Relaxed structures from a DFT study of the bcc W(110) / C2/m CuAl(010) junction

They can include metastable forms and reference structures, such as a clean host or a free molecule. Learned potentials proposed many of the starting structures, and made any amorphous part.

The stack (Al50Cu50W95), relaxed in r2SCAN under constraints:
195
Lattice="6.8805 0 0 0.0053 19.5904 0 0 0 33" pbc="T T F"
W 2.173 0.516 6.5
W 6.519 1.547 6.5
W 3.984 2.578 6.5
W 1.45 3.609 6.5
W 5.795 4.64 6.5
W 3.261 5.671 6.5
W 0.726 6.702 6.5
W 5.072 7.733 6.5
W 2.537 8.764 6.5
W 0.003 9.795 6.5
W 4.349 10.826 6.5
W 1.814 11.857 6.5
W 6.16 12.888 6.5
W 3.625 13.919 6.5
W 1.09 14.951 6.5
W 5.436 15.982 6.5
W 2.902 17.013 6.5
W 0.367 18.044 6.5
W 4.713 19.075 6.5
W 0 0 8.742
W 4.346 1.031 8.742
W 1.811 2.062 8.742
W 6.157 3.093 8.742
W 3.622 4.124 8.742
W 1.088 5.155 8.742
W 5.434 6.186 8.742
W 2.899 7.218 8.742
W 0.364 8.249 8.742
W 4.71 9.28 8.742
W 2.176 10.311 8.742
W 6.521 11.342 8.742
W 3.987 12.373 8.742
W 1.452 13.404 8.742
W 5.798 14.435 8.742
W 3.263 15.466 8.742
W 0.729 16.497 8.742
W 5.075 17.528 8.742
W 2.54 18.559 8.742
W 2.164 0.521 10.979
W 6.515 1.554 10.984
W 3.982 2.586 10.992
W 1.45 3.616 10.995
W 5.799 4.643 11.002
W 3.265 5.67 11.004
W 0.733 6.699 11.001
W 5.08 7.727 10.996
W 2.548 8.758 10.99
W 0.013 9.791 10.991
W 4.358 10.822 10.981
W 1.821 11.854 10.985
W 6.162 12.887 10.98
W 3.624 13.917 10.977
W 1.088 14.948 10.976
W 5.429 15.979 10.977
W 2.893 17.01 10.975
W 0.358 18.042 10.974
W 4.704 19.076 10.976
W 4.336 1.03 13.197
W 1.807 2.067 13.22
W 6.162 3.097 13.233
W 3.624 4.13 13.248
W 5.441 6.18 13.247
W 2.91 7.208 13.247
W 0.381 8.251 13.232
W 4.727 9.28 13.223
W 2.2 10.316 13.223
W 6.54 11.341 13.22
W 4.004 12.379 13.208
W 1.457 13.404 13.208
W 5.798 14.437 13.202
W 3.252 15.472 13.201
W 0.708 16.497 13.197
W 5.05 17.527 13.2
W 2.521 18.552 13.195
W 6.865 19.587 13.201
W 1.095 5.153 13.256
W 2.152 0.509 15.4
W 6.516 1.474 15.42
W 4.013 2.509 15.433
W 5.085 7.773 15.427
W 2.559 8.794 15.449
W 1.869 11.865 15.449
W 3.64 13.913 15.397
W 1.07 14.973 15.42
W 5.384 15.993 15.425
W 2.845 17.031 15.441
W 0.321 18.054 15.417
W 4.658 19.06 15.419
W 1.465 3.545 15.501
W 5.804 4.617 15.518
W 3.28 5.692 15.535
W 0.739 6.723 15.478
W 0.041 9.827 15.454
W 4.398 10.842 15.478
W 6.194 12.876 15.454
Cu 3.895 0.871 17.602
Al 6.009 2.834 17.611
Al 3.477 3.821 17.601
Al 1.144 5.158 17.602
Al 5.584 6.33 17.617
Al 1.024 13.523 17.62
Cu 5.516 14.422 17.566
Al 3.154 15.393 17.569
Al 0.325 16.448 17.553
Cu 4.604 17.515 17.559
Al 2.118 18.621 17.642
Cu 6.312 19.369 17.586
Cu 1.362 1.653 17.662
Cu 3.357 7.532 17.681
Al 0.977 8.396 17.664
Cu 5.488 9.176 17.675
Cu 3.192 10.149 17.711
Cu 3.357 12.699 17.707
Cu 0.955 11.024 17.756
Al 5.514 11.671 17.83
Al 4.414 18.949 19.609
Al 0.184 0.549 19.736
Al 2.791 1.773 19.7
Cu 6.542 7.829 19.745
Al 4.102 8.996 19.724
Al 2.557 11.45 19.737
Cu 2.344 14.118 19.723
Cu 0.022 15.11 19.691
Cu 4.595 16.127 19.651
Cu 6.756 17.719 19.654
Cu 0.32 2.921 19.77
Cu 2.4 4.418 19.755
Cu 6.855 5.396 19.775
Cu 4.412 6.375 19.79
Al 2 6.942 19.842
Al 6.785 10.177 19.778
Cu 0.132 12.581 19.796
Al 4.751 13.557 19.831
Al 2.127 16.711 19.849
Al 4.885 3.873 19.96
Cu 3.493 0.463 21.745
Al 6.076 16.355 21.742
Cu 3.623 17.555 21.722
Cu 5.797 18.979 21.742
Cu 1.205 1.559 21.778
Al 5.612 1.961 21.816
Cu 3.372 2.984 21.812
Al 0.85 4.204 21.802
Al 3.41 5.374 21.85
Al 6.004 6.54 21.805
Cu 3.51 7.754 21.815
Al 1.279 8.748 21.849
Cu 5.688 9.165 21.788
Cu 3.414 10.261 21.783
Cu 1.118 11.321 21.808
Al 5.528 11.761 21.836
Cu 3.288 12.779 21.789
Al 0.842 13.97 21.778
Al 3.478 15.162 21.779
Al 1.379 18.566 21.844
Al 6.878 0.465 23.828
Al 2.62 1.661 23.828
Cu 0.116 2.84 23.828
Al 4.773 3.836 23.828
Cu 2.315 4.293 23.828
Cu 6.879 5.362 23.828
Cu 4.563 6.431 23.828
Al 2.105 6.888 23.828
Cu 6.762 7.885 23.828
Al 4.258 9.063 23.828
Al 6.88 10.26 23.828
Al 2.623 11.456 23.828
Cu 0.118 12.635 23.828
Al 4.776 13.631 23.828
Cu 2.318 14.089 23.828
Cu 6.882 15.157 23.828
Cu 4.565 16.226 23.828
Al 2.107 16.684 23.828
Cu 6.765 17.68 23.828
Al 4.26 18.858 23.828
Cu 3.437 0.465 25.86
Cu 1.121 1.533 25.86
Al 5.544 1.991 25.86
Cu 3.32 2.987 25.86
Al 0.816 4.165 25.86
Al 3.439 5.362 25.86
Al 6.062 6.559 25.86
Cu 3.557 7.737 25.86
Al 1.334 8.734 25.86
Cu 5.757 9.191 25.86
Cu 3.44 10.26 25.86
Cu 1.124 11.329 25.86
Al 5.546 11.786 25.86
Cu 3.323 12.782 25.86
Al 0.819 13.961 25.86
Al 3.441 15.157 25.86
Al 6.064 16.354 25.86
Cu 3.56 17.532 25.86
Al 1.337 18.529 25.86
Cu 5.759 18.986 25.86

The stack (Al50Cu50W95), relaxed in r2SCAN under constraints:
195
Lattice="6.8805 0 0 0.0053 19.5904 0 0 0 33" pbc="T T F"
W 2.173 0.516 6.5
W 6.519 1.547 6.5
W 3.984 2.578 6.5
W 1.45 3.609 6.5
W 5.795 4.64 6.5
W 3.261 5.671 6.5
W 0.726 6.702 6.5
W 5.072 7.733 6.5
W 2.537 8.764 6.5
W 0.003 9.795 6.5
W 4.349 10.826 6.5
W 1.814 11.857 6.5
W 6.16 12.888 6.5
W 3.625 13.919 6.5
W 1.09 14.951 6.5
W 5.436 15.982 6.5
W 2.902 17.013 6.5
W 0.367 18.044 6.5
W 4.713 19.075 6.5
W 0 0 8.742
W 4.346 1.031 8.742
W 1.811 2.062 8.742
W 6.157 3.093 8.742
W 3.622 4.124 8.742
W 1.088 5.155 8.742
W 5.434 6.186 8.742
W 2.899 7.218 8.742
W 0.364 8.249 8.742
W 4.71 9.28 8.742
W 2.176 10.311 8.742
W 6.521 11.342 8.742
W 3.987 12.373 8.742
W 1.452 13.404 8.742
W 5.798 14.435 8.742
W 3.263 15.466 8.742
W 0.729 16.497 8.742
W 5.075 17.528 8.742
W 2.54 18.559 8.742
W 2.178 0.519 10.988
W 6.521 1.547 10.991
W 3.981 2.576 10.991
W 1.443 3.605 10.988
W 5.787 4.636 10.982
W 3.251 5.668 10.983
W 0.716 6.703 10.982
W 5.066 7.737 10.982
W 2.533 8.769 10.987
W 0.002 9.801 10.988
W 4.35 10.829 10.996
W 1.817 11.856 10.997
W 6.166 12.884 10.994
W 3.633 13.913 10.986
W 1.102 14.946 10.982
W 5.448 15.981 10.981
W 2.916 17.015 10.977
W 0.381 18.047 10.983
W 4.722 19.081 10.985
W 0.021 0.005 13.225
W 4.351 1.031 13.229
W 1.81 2.062 13.238
W 6.142 3.095 13.223
W 3.6 4.122 13.224
W 1.066 5.149 13.211
W 5.409 6.183 13.208
W 2.883 7.216 13.196
W 0.355 8.255 13.21
W 4.709 9.288 13.219
W 2.174 10.322 13.238
W 6.527 11.342 13.245
W 3.993 12.367 13.241
W 1.468 13.392 13.236
W 5.818 14.427 13.207
W 3.284 15.461 13.201
W 0.76 16.502 13.196
W 5.106 17.534 13.203
W 2.567 18.57 13.217
W 6.51 1.562 15.441
W 5.739 4.674 15.443
W 3.187 5.689 15.437
W 0.686 6.725 15.406
W 5.056 7.699 15.398
W 2.552 8.728 15.416
W 3.64 13.967 15.433
W 1.11 14.964 15.417
W 5.48 16.001 15.38
W 2.96 16.984 15.408
W 0.444 18.02 15.441
W 2.212 0.481 15.49
W 3.955 2.58 15.46
W 1.408 3.634 15.475
W 6.882 9.76 15.477
W 4.344 10.817 15.511
W 1.825 11.882 15.541
W 6.17 12.91 15.474
W 4.773 19.033 15.468
Al 6.851 0.076 17.551
Cu 4.33 0.991 17.582
Al 1.868 2.079 17.621
Al 5.885 3.076 17.57
Cu 3.382 4.145 17.552
Al 0.734 5.266 17.63
Cu 4.858 6.145 17.559
Cu 2.365 7.188 17.617
Al 4.424 8.999 17.61
Al 1.877 9.951 17.611
Al 6.432 11.306 17.615
Al 4.005 12.509 17.622
Cu 1.789 13.791 17.649
Al 6.162 14.633 17.561
Cu 3.826 15.659 17.588
Cu 1.355 16.498 17.593
Cu 5.752 17.442 17.6
Cu 6.725 7.966 17.652
Al 3.044 18.386 17.661
Cu 5.102 4.51 19.603
Al 2.785 5.643 19.592
Al 2.561 15.241 19.643
Cu 0.184 15.787 19.646
Al 1.026 18.099 19.574
Cu 5.458 19.105 19.606
Cu 0.752 1.059 19.745
Al 5.456 6.926 19.743
Al 1.222 8.099 19.713
Cu 5.64 9.307 19.74
Cu 4.981 14.293 19.748
Al 4.784 16.765 19.717
Cu 5.277 2.002 19.762
Cu 2.94 2.97 19.751
Cu 0.841 10.759 19.752
Cu 5.281 11.799 19.775
Cu 2.854 12.716 19.786
Al 0.427 13.259 19.838
Al 3.185 0.436 19.87
Al 0.504 3.581 19.886
Al 3.324 10.239 19.927
Cu 4.167 5.804 21.742
Cu 1.755 16.653 21.682
Cu 6.372 17.725 21.69
Al 6.096 0.768 21.76
Al 1.842 1.986 21.818
Al 4.458 3.193 21.766
Cu 1.994 4.377 21.761
Cu 1.889 6.861 21.755
Cu 6.489 7.959 21.769
Al 4.018 8.364 21.821
Cu 1.781 9.377 21.802
Al 6.135 10.591 21.797
Al 1.826 11.765 21.844
Al 4.411 12.955 21.792
Cu 1.893 14.146 21.82
Cu 4.037 15.58 21.778
Cu 1.678 19.184 21.777
Al 6.629 5.386 21.869
Al 6.504 15.124 21.921
Al 3.905 18.175 21.895
Al 3.163 0.445 23.825
Cu 0.705 0.902 23.825
Cu 5.269 1.971 23.825
Cu 2.953 3.04 23.825
Al 0.495 3.497 23.825
Cu 5.152 4.494 23.825
Al 2.648 5.672 23.825
Al 5.27 6.869 23.825
Al 1.013 8.065 23.825
Cu 5.389 9.243 23.825
Al 3.166 10.24 23.825
Cu 0.708 10.697 23.825
Cu 5.272 11.766 23.825
Cu 2.955 12.835 23.825
Al 0.497 13.292 23.825
Cu 5.155 14.289 23.825
Al 2.65 15.467 23.825
Al 5.273 16.664 23.825
Al 1.015 17.86 23.825
Cu 5.392 19.039 23.825
Al 6.086 0.774 25.857
Al 1.829 1.971 25.857
Al 4.452 3.168 25.857
Cu 1.947 4.346 25.857
Al 6.605 5.342 25.857
Cu 4.147 5.8 25.857
Cu 1.83 6.869 25.857
Cu 6.394 7.937 25.857
Al 3.936 8.395 25.857
Cu 1.713 9.391 25.857
Al 6.089 10.569 25.857
Al 1.831 11.766 25.857
Al 4.454 12.963 25.857
Cu 1.95 14.141 25.857
Al 6.607 15.138 25.857
Cu 4.149 15.595 25.857
Cu 1.833 16.664 25.857
Cu 6.397 17.733 25.857
Al 3.939 18.19 25.857
Cu 1.716 19.186 25.857

The stack (Al51Cu51W95), relaxed in r2SCAN under constraints:
197
Lattice="6.8805 0 0 0.0053 19.5904 0 0 0 33" pbc="T T F"
W 2.173 0.516 6.5
W 6.519 1.547 6.5
W 3.984 2.578 6.5
W 1.45 3.609 6.5
W 5.795 4.64 6.5
W 3.261 5.671 6.5
W 0.726 6.702 6.5
W 5.072 7.733 6.5
W 2.537 8.764 6.5
W 0.003 9.795 6.5
W 4.349 10.826 6.5
W 1.814 11.857 6.5
W 6.16 12.888 6.5
W 3.625 13.919 6.5
W 1.09 14.951 6.5
W 5.436 15.982 6.5
W 2.902 17.013 6.5
W 0.367 18.044 6.5
W 4.713 19.075 6.5
W 0 0 8.742
W 4.346 1.031 8.742
W 1.811 2.062 8.742
W 6.157 3.093 8.742
W 3.622 4.124 8.742
W 1.088 5.155 8.742
W 5.434 6.186 8.742
W 2.899 7.218 8.742
W 0.364 8.249 8.742
W 4.71 9.28 8.742
W 2.176 10.311 8.742
W 6.521 11.342 8.742
W 3.987 12.373 8.742
W 1.452 13.404 8.742
W 5.798 14.435 8.742
W 3.263 15.466 8.742
W 0.729 16.497 8.742
W 5.075 17.528 8.742
W 2.54 18.559 8.742
W 2.16 0.518 10.977
W 6.504 1.548 10.979
W 3.97 2.581 10.985
W 1.435 3.614 10.988
W 5.788 4.642 10.993
W 3.258 5.672 10.999
W 0.728 6.701 10.999
W 5.078 7.729 10.994
W 2.549 8.761 10.991
W 0.016 9.792 10.985
W 4.364 10.823 10.982
W 1.829 11.855 10.981
W 6.173 12.888 10.98
W 3.635 13.921 10.976
W 1.098 14.95 10.984
W 5.439 15.98 10.982
W 2.899 17.01 10.979
W 0.361 18.043 10.978
W 4.701 19.075 10.978
W 4.32 1.036 13.2
W 1.78 2.066 13.197
W 6.122 3.095 13.213
W 3.593 4.127 13.229
W 1.073 5.163 13.25
W 0.39 8.242 13.24
W 4.742 9.274 13.219
W 2.202 10.31 13.207
W 6.553 11.342 13.198
W 4.01 12.377 13.196
W 1.473 13.413 13.209
W 5.814 14.438 13.214
W 3.273 15.468 13.22
W 0.731 16.489 13.223
W 5.072 17.526 13.203
W 2.527 18.553 13.197
W 6.864 19.585 13.197
W 5.432 6.188 13.25
W 2.911 7.213 13.254
W 2.148 0.487 15.381
W 6.464 1.523 15.412
W 5.74 4.628 15.45
W 0.058 9.803 15.445
W 4.394 10.854 15.392
W 1.875 11.872 15.428
W 6.216 12.898 15.416
W 3.649 13.938 15.438
W 2.917 17.002 15.433
W 0.347 18.028 15.449
W 4.674 19.05 15.409
W 3.884 2.565 15.461
W 1.383 3.607 15.451
W 3.236 5.687 15.504
W 0.727 6.688 15.536
W 5.144 7.705 15.5
W 2.616 8.77 15.458
W 1.105 14.973 15.473
W 5.448 15.975 15.477
Al 1.434 1.817 17.526
Cu 3.938 0.823 17.618
Al 5.56 2.783 17.571
Al 5.207 9.612 17.596
Al 0.288 11.482 17.622
Al 4.59 12.455 17.576
Al 2.154 18.557 17.592
Al 6.394 19.52 17.57
Cu 0.259 4.602 17.733
Cu 4.685 5.427 17.748
Cu 3.758 7.773 17.696
Al 1.12 8.721 17.665
Cu 2.791 10.591 17.656
Al 2.166 13.505 17.68
Cu 4.52 17.637 17.701
Al 2.837 3.975 17.767
Cu 6.686 14.101 17.763
Cu 4.456 15.044 17.796
Cu 2.271 16.028 17.79
Al 6.783 16.618 17.769
Cu 1.982 6.303 17.852
Cu 6.353 7.049 18.09
Cu 1.09 0.384 19.675
Cu 5.632 1.393 19.707
Cu 0.933 2.948 19.726
Cu 3.494 9.221 19.739
Cu 5.611 11.211 19.709
Cu 3.485 18.999 19.743
Al 3.217 1.987 19.839
Al 5.395 4.185 19.804
Al 3.762 6.51 19.811
Cu 1.14 10.243 19.766
Cu 0.886 12.728 19.824
Al 5.334 13.92 19.839
Al 1.101 15.09 19.795
Al 3.746 16.335 19.795
Cu 1.31 17.469 19.816
Al 1.075 5.354 19.917
Cu 1.336 7.721 19.898
Al 3.16 11.775 19.941
Al 5.895 18.374 19.947
Al 5.971 8.677 20.05
Al 4.553 0.425 21.842
Al 0.273 1.591 21.796
Cu 4.679 2.799 21.822
Al 1.977 9.07 21.849
Al 0.252 11.393 21.832
Cu 4.683 12.593 21.836
Cu 2.254 16.177 21.849
Cu 4.419 17.634 21.847
Al 1.956 18.832 21.812
Al 2.447 3.801 21.891
Cu 6.857 4.206 21.85
Cu 4.554 5.314 21.865
Cu 2.269 6.4 21.856
Al 6.665 6.794 21.945
Cu 4.437 7.836 21.86
Al 4.536 10.222 21.861
Al 2.439 13.605 21.897
Cu 6.857 14.046 21.858
Cu 4.553 15.12 21.857
Al 6.675 16.613 21.907
Cu 1.115 0.42 23.886
Cu 5.679 1.489 23.886
Al 3.221 1.947 23.886
Cu 0.998 2.943 23.886
Al 5.374 4.121 23.886
Al 1.116 5.318 23.886
Al 3.739 6.515 23.886
Cu 1.234 7.693 23.886
Al 5.892 8.689 23.886
Cu 3.434 9.147 23.886
Cu 1.117 10.216 23.886
Cu 5.681 11.284 23.886
Al 3.223 11.742 23.886
Cu 1 12.738 23.886
Al 5.376 13.916 23.886
Al 1.119 15.113 23.886
Al 3.741 16.31 23.886
Cu 1.237 17.488 23.886
Al 5.894 18.485 23.886
Cu 3.437 18.942 23.886
Al 4.555 0.42 25.918
Al 0.297 1.617 25.918
Cu 4.673 2.795 25.918
Al 2.45 3.792 25.918
Cu 6.873 4.249 25.918
Cu 4.556 5.318 25.918
Cu 2.24 6.387 25.918
Al 6.662 6.844 25.918
Cu 4.439 7.841 25.918
Al 1.935 9.019 25.918
Al 4.558 10.216 25.918
Al 0.3 11.412 25.918
Cu 4.676 12.59 25.918
Al 2.453 13.587 25.918
Cu 6.875 14.044 25.918
Cu 4.559 15.113 25.918
Cu 2.242 16.182 25.918
Al 6.665 16.639 25.918
Cu 4.442 17.636 25.918
Al 1.937 18.814 25.918

The stack (Al51Cu51W95), relaxed in r2SCAN under constraints:
197
Lattice="6.8805 0 0 0.0053 19.5904 0 0 0 33" pbc="T T F"
W 2.173 0.516 6.5
W 6.519 1.547 6.5
W 3.984 2.578 6.5
W 1.45 3.609 6.5
W 5.795 4.64 6.5
W 3.261 5.671 6.5
W 0.726 6.702 6.5
W 5.072 7.733 6.5
W 2.537 8.764 6.5
W 0.003 9.795 6.5
W 4.349 10.826 6.5
W 1.814 11.857 6.5
W 6.16 12.888 6.5
W 3.625 13.919 6.5
W 1.09 14.951 6.5
W 5.436 15.982 6.5
W 2.902 17.013 6.5
W 0.367 18.044 6.5
W 4.713 19.075 6.5
W 0 0 8.742
W 4.346 1.031 8.742
W 1.811 2.062 8.742
W 6.157 3.093 8.742
W 3.622 4.124 8.742
W 1.088 5.155 8.742
W 5.434 6.186 8.742
W 2.899 7.218 8.742
W 0.364 8.249 8.742
W 4.71 9.28 8.742
W 2.176 10.311 8.742
W 6.521 11.342 8.742
W 3.987 12.373 8.742
W 1.452 13.404 8.742
W 5.798 14.435 8.742
W 3.263 15.466 8.742
W 0.729 16.497 8.742
W 5.075 17.528 8.742
W 2.54 18.559 8.742
W 2.161 0.516 10.978
W 6.508 1.547 10.981
W 3.974 2.578 10.983
W 1.441 3.611 10.986
W 5.789 4.642 10.986
W 3.258 5.675 10.99
W 0.727 6.704 10.995
W 5.076 7.734 10.997
W 2.545 8.763 10.994
W 0.013 9.793 10.993
W 4.36 10.824 10.989
W 1.826 11.855 10.988
W 6.169 12.884 10.989
W 3.634 13.915 10.983
W 1.095 14.947 10.985
W 5.437 15.979 10.979
W 2.899 17.011 10.979
W 0.361 18.042 10.976
W 4.706 19.072 10.977
W 6.865 0.001 13.204
W 4.321 1.025 13.196
W 1.781 2.056 13.212
W 6.14 3.088 13.215
W 3.607 4.128 13.211
W 1.076 5.155 13.234
W 5.437 6.191 13.23
W 2.902 7.216 13.242
W 0.377 8.246 13.234
W 4.73 9.274 13.229
W 2.191 10.309 13.222
W 6.543 11.348 13.223
W 4.007 12.377 13.226
W 1.473 13.406 13.224
W 5.812 14.433 13.227
W 3.279 15.458 13.206
W 0.728 16.495 13.2
W 5.075 17.526 13.201
W 2.527 18.562 13.193
W 3.933 2.562 15.386
W 4.381 10.865 15.42
W 1.84 11.889 15.449
W 1.122 14.958 15.447
W 2.912 17.009 15.372
W 0.354 18.033 15.421
W 4.679 19.063 15.413
W 2.107 0.529 15.471
W 6.468 1.553 15.451
W 1.414 3.577 15.454
W 5.768 4.587 15.452
W 3.286 5.672 15.457
W 0.712 6.622 15.484
W 5.112 7.753 15.484
W 2.566 8.762 15.455
W 0.055 9.812 15.481
W 6.188 12.923 15.474
W 3.68 13.922 15.488
W 5.449 15.954 15.456
Al 4.017 0.95 17.526
Al 3.214 3.876 17.543
Cu 5.559 2.864 17.643
Al 5.256 6.075 17.606
Al 0.754 8.248 17.602
Al 2.716 10.47 17.599
Al 2.768 15.597 17.582
Cu 4.721 17.493 17.587
Al 2.34 18.398 17.565
Al 6.613 19.479 17.555
Cu 0.451 4.557 17.723
Al 5.302 9.616 17.657
Al 0.312 11.58 17.717
Cu 4.796 12.226 17.727
Al 0.2 16.584 17.659
Cu 1.27 1.967 17.788
Cu 2.194 6.138 17.775
Cu 3.538 8.002 17.81
Cu 2.521 13.104 17.797
Cu 0.363 14.113 17.808
Cu 4.964 14.755 17.877
Cu 5.685 1.049 19.609
Cu 4.467 4.208 19.667
Cu 1.661 17.132 19.732
Cu 6.128 18.133 19.739
Cu 3.694 19.07 19.687
Al 3.155 2.131 19.762
Al 6.813 3.193 19.762
Al 1.994 4.862 19.836
Cu 6.41 5.781 19.844
Cu 1.654 7.433 19.829
Cu 6.141 8.352 19.761
Cu 3.773 9.444 19.831
Cu 5.913 10.895 19.845
Al 3.468 12.063 19.85
Al 6.002 13.285 19.779
Al 1.824 14.392 19.847
Al 1.211 0.173 19.937
Cu 6.376 15.636 19.891
Al 4.09 16.508 19.881
Al 4.1 6.833 20.002
Al 1.288 9.932 19.963
Cu 5.068 2.415 21.717
Cu 2.793 3.492 21.847
Al 0.11 7.181 21.847
Cu 2.566 15.772 21.837
Al 0.121 17.009 21.849
Al 5.307 19.366 21.809
Cu 2.845 0.926 21.883
Cu 0.478 4.53 21.865
Cu 2.623 6.018 21.937
Al 2.704 8.387 21.912
Al 5.318 9.547 21.866
Cu 2.822 10.757 21.877
Al 0.575 11.763 21.907
Cu 5.01 12.211 21.875
Cu 2.704 13.265 21.895
Cu 0.392 14.321 21.895
Al 4.821 14.787 21.926
Al 2.735 18.139 21.862
Al 4.896 5.004 21.996
Al 0.663 1.988 22.092
Al 1.381 0.1 23.915
Cu 6.039 1.097 23.915
Al 3.534 2.275 23.915
Al 6.157 3.472 23.915
Al 1.899 4.668 23.915
Cu 6.275 5.846 23.915
Al 4.052 6.843 23.915
Cu 1.594 7.3 23.915
Cu 6.158 8.369 23.915
Cu 3.842 9.438 23.915
Al 1.384 9.895 23.915
Cu 6.041 10.892 23.915
Al 3.537 12.07 23.915
Al 6.16 13.267 23.915
Al 1.902 14.463 23.915
Cu 6.278 15.642 23.915
Al 4.055 16.638 23.915
Cu 1.597 17.095 23.915
Cu 6.161 18.164 23.915
Cu 3.844 19.233 23.915
Cu 2.834 0.949 25.947
Al 0.611 1.945 25.947
Cu 5.033 2.403 25.947
Cu 2.717 3.472 25.947
Cu 0.4 4.54 25.947
Al 4.823 4.998 25.947
Cu 2.6 5.994 25.947
Al 0.095 7.172 25.947
Al 2.718 8.369 25.947
Al 5.341 9.566 25.947
Cu 2.836 10.744 25.947
Al 0.613 11.741 25.947
Cu 5.036 12.198 25.947
Cu 2.719 13.267 25.947
Cu 0.403 14.336 25.947
Al 4.826 14.793 25.947
Cu 2.602 15.789 25.947
Al 0.098 16.968 25.947
Al 2.721 18.164 25.947
Al 5.344 19.361 25.947

The stack (Al50Cu50W95), relaxed in r2SCAN under constraints:
195
Lattice="6.8805 0 0 0.0053 19.5904 0 0 0 33" pbc="T T F"
W 2.173 0.516 6.5
W 6.519 1.547 6.5
W 3.984 2.578 6.5
W 1.45 3.609 6.5
W 5.795 4.64 6.5
W 3.261 5.671 6.5
W 0.726 6.702 6.5
W 5.072 7.733 6.5
W 2.537 8.764 6.5
W 0.003 9.795 6.5
W 4.349 10.826 6.5
W 1.814 11.857 6.5
W 6.16 12.888 6.5
W 3.625 13.919 6.5
W 1.09 14.951 6.5
W 5.436 15.982 6.5
W 2.902 17.013 6.5
W 0.367 18.044 6.5
W 4.713 19.075 6.5
W 0 0 8.742
W 4.346 1.031 8.742
W 1.811 2.062 8.742
W 6.157 3.093 8.742
W 3.622 4.124 8.742
W 1.088 5.155 8.742
W 5.434 6.186 8.742
W 2.899 7.218 8.742
W 0.364 8.249 8.742
W 4.71 9.28 8.742
W 2.176 10.311 8.742
W 6.521 11.342 8.742
W 3.987 12.373 8.742
W 1.452 13.404 8.742
W 5.798 14.435 8.742
W 3.263 15.466 8.742
W 0.729 16.497 8.742
W 5.075 17.528 8.742
W 2.54 18.559 8.742
W 2.18 0.512 10.982
W 6.525 1.544 10.975
W 3.995 2.579 10.972
W 1.458 3.613 10.972
W 5.801 4.645 10.973
W 3.265 5.676 10.974
W 0.729 6.707 10.978
W 5.07 7.739 10.978
W 2.532 8.772 10.983
W 6.875 9.801 10.986
W 4.339 10.834 10.993
W 1.803 11.866 10.991
W 6.151 12.896 10.997
W 3.618 13.926 11.002
W 1.086 14.953 11.004
W 5.432 15.981 11.003
W 2.9 17.01 10.998
W 0.369 18.036 10.992
W 4.718 19.068 10.986
W 0.015 0.005 13.208
W 4.359 1.036 13.202
W 1.832 2.07 13.194
W 6.185 3.099 13.191
W 3.637 4.126 13.19
W 1.1 5.155 13.192
W 5.437 6.191 13.198
W 2.896 7.223 13.201
W 0.349 8.249 13.205
W 4.693 9.285 13.227
W 2.155 10.311 13.226
W 6.503 11.344 13.226
W 3.969 12.372 13.234
W 1.44 13.416 13.243
W 5.791 14.447 13.246
W 5.069 17.529 13.237
W 2.542 18.559 13.23
W 3.255 15.472 13.256
W 0.725 16.501 13.254
W 2.187 0.563 15.442
W 6.571 1.565 15.396
W 4.028 2.565 15.408
W 5.834 4.627 15.402
W 3.27 5.665 15.39
W 0.733 6.697 15.401
W 2.485 8.76 15.438
W 6.146 12.86 15.427
W 4.697 19.155 15.422
W 1.526 3.581 15.461
W 5.059 7.733 15.461
W 6.838 9.791 15.476
W 4.309 10.798 15.474
W 1.789 11.835 15.456
W 3.612 13.907 15.471
W 1.066 14.939 15.524
W 5.418 16.018 15.519
W 2.877 17.09 15.507
W 0.338 18.139 15.455
Al 6.563 3.19 17.545
Al 3.751 4.168 17.515
Cu 0.467 0.286 17.614
Cu 4.946 1.248 17.582
Cu 1.303 5.238 17.573
Al 5.756 6.133 17.552
Al 3.182 7.127 17.59
Al 5.588 14.305 17.612
Al 3.133 15.439 17.598
Al 0.769 16.722 17.591
Al 5.156 17.791 17.616
Cu 2.935 18.972 17.648
Cu 2.437 2.025 17.715
Cu 0.859 7.995 17.692
Cu 1.044 10.559 17.74
Cu 5.672 11.543 17.699
Al 3.306 12.274 17.679
Cu 0.949 13.154 17.688
Al 5.576 9.055 17.798
Cu 3.245 9.659 17.774
Cu 4.45 3.008 19.641
Cu 4.258 5.603 19.638
Al 3.965 0.625 19.687
Al 6.713 1.607 19.673
Al 2.098 3.909 19.714
Cu 6.582 4.595 19.655
Cu 1.905 6.571 19.711
Al 1.696 9.248 19.748
Al 0.166 11.718 19.744
Al 1.491 18.898 19.684
Cu 4.111 8.13 19.783
Al 4.354 10.529 19.778
Cu 4.617 12.879 19.758
Cu 6.758 14.338 19.787
Cu 4.314 15.315 19.771
Cu 1.903 16.293 19.752
Cu 3.991 17.809 19.793
Al 6.387 7.194 19.919
Al 2.285 13.763 19.859
Al 6.288 16.833 19.976
Cu 0.644 3.14 21.705
Al 5.089 4.367 21.734
Cu 0.784 0.642 21.778
Cu 5.342 1.729 21.759
Al 2.894 2.175 21.833
Al 0.842 5.523 21.777
Al 3.439 6.738 21.764
Cu 0.987 7.925 21.802
Cu 3.153 9.387 21.811
Cu 0.861 10.451 21.791
Cu 5.464 11.547 21.796
Cu 0.763 12.96 21.823
Al 5.159 14.175 21.808
Al 3.436 16.514 21.805
Cu 0.913 17.726 21.819
Al 5.542 18.754 21.803
Cu 3.078 19.173 21.772
Al 5.621 8.969 21.87
Al 2.993 11.961 21.862
Al 0.878 15.338 21.853
Al 4.273 0.659 23.832
Al 0.015 1.856 23.832
Cu 4.391 3.034 23.832
Al 2.168 4.03 23.832
Cu 6.591 4.488 23.832
Cu 4.274 5.557 23.832
Cu 1.958 6.625 23.832
Al 6.38 7.083 23.832
Cu 4.157 8.079 23.832
Al 1.653 9.257 23.832
Al 4.276 10.454 23.832
Al 0.018 11.651 23.832
Cu 4.394 12.829 23.832
Al 2.171 13.826 23.832
Cu 6.594 14.283 23.832
Cu 4.277 15.352 23.832
Cu 1.96 16.421 23.832
Al 6.383 16.878 23.832
Cu 4.16 17.874 23.832
Al 1.655 19.053 23.832
Cu 0.833 0.659 25.865
Cu 5.397 1.728 25.865
Al 2.939 2.185 25.865
Cu 0.716 3.182 25.865
Al 5.092 4.36 25.865
Al 0.834 5.557 25.865
Al 3.457 6.753 25.865
Cu 0.953 7.932 25.865
Al 5.61 8.928 25.865
Cu 3.152 9.385 25.865
Cu 0.835 10.454 25.865
Cu 5.399 11.523 25.865
Al 2.942 11.98 25.865
Cu 0.718 12.977 25.865
Al 5.094 14.155 25.865
Al 0.837 15.352 25.865
Al 3.46 16.549 25.865
Cu 0.955 17.727 25.865
Al 5.612 18.723 25.865
Cu 3.155 19.181 25.865
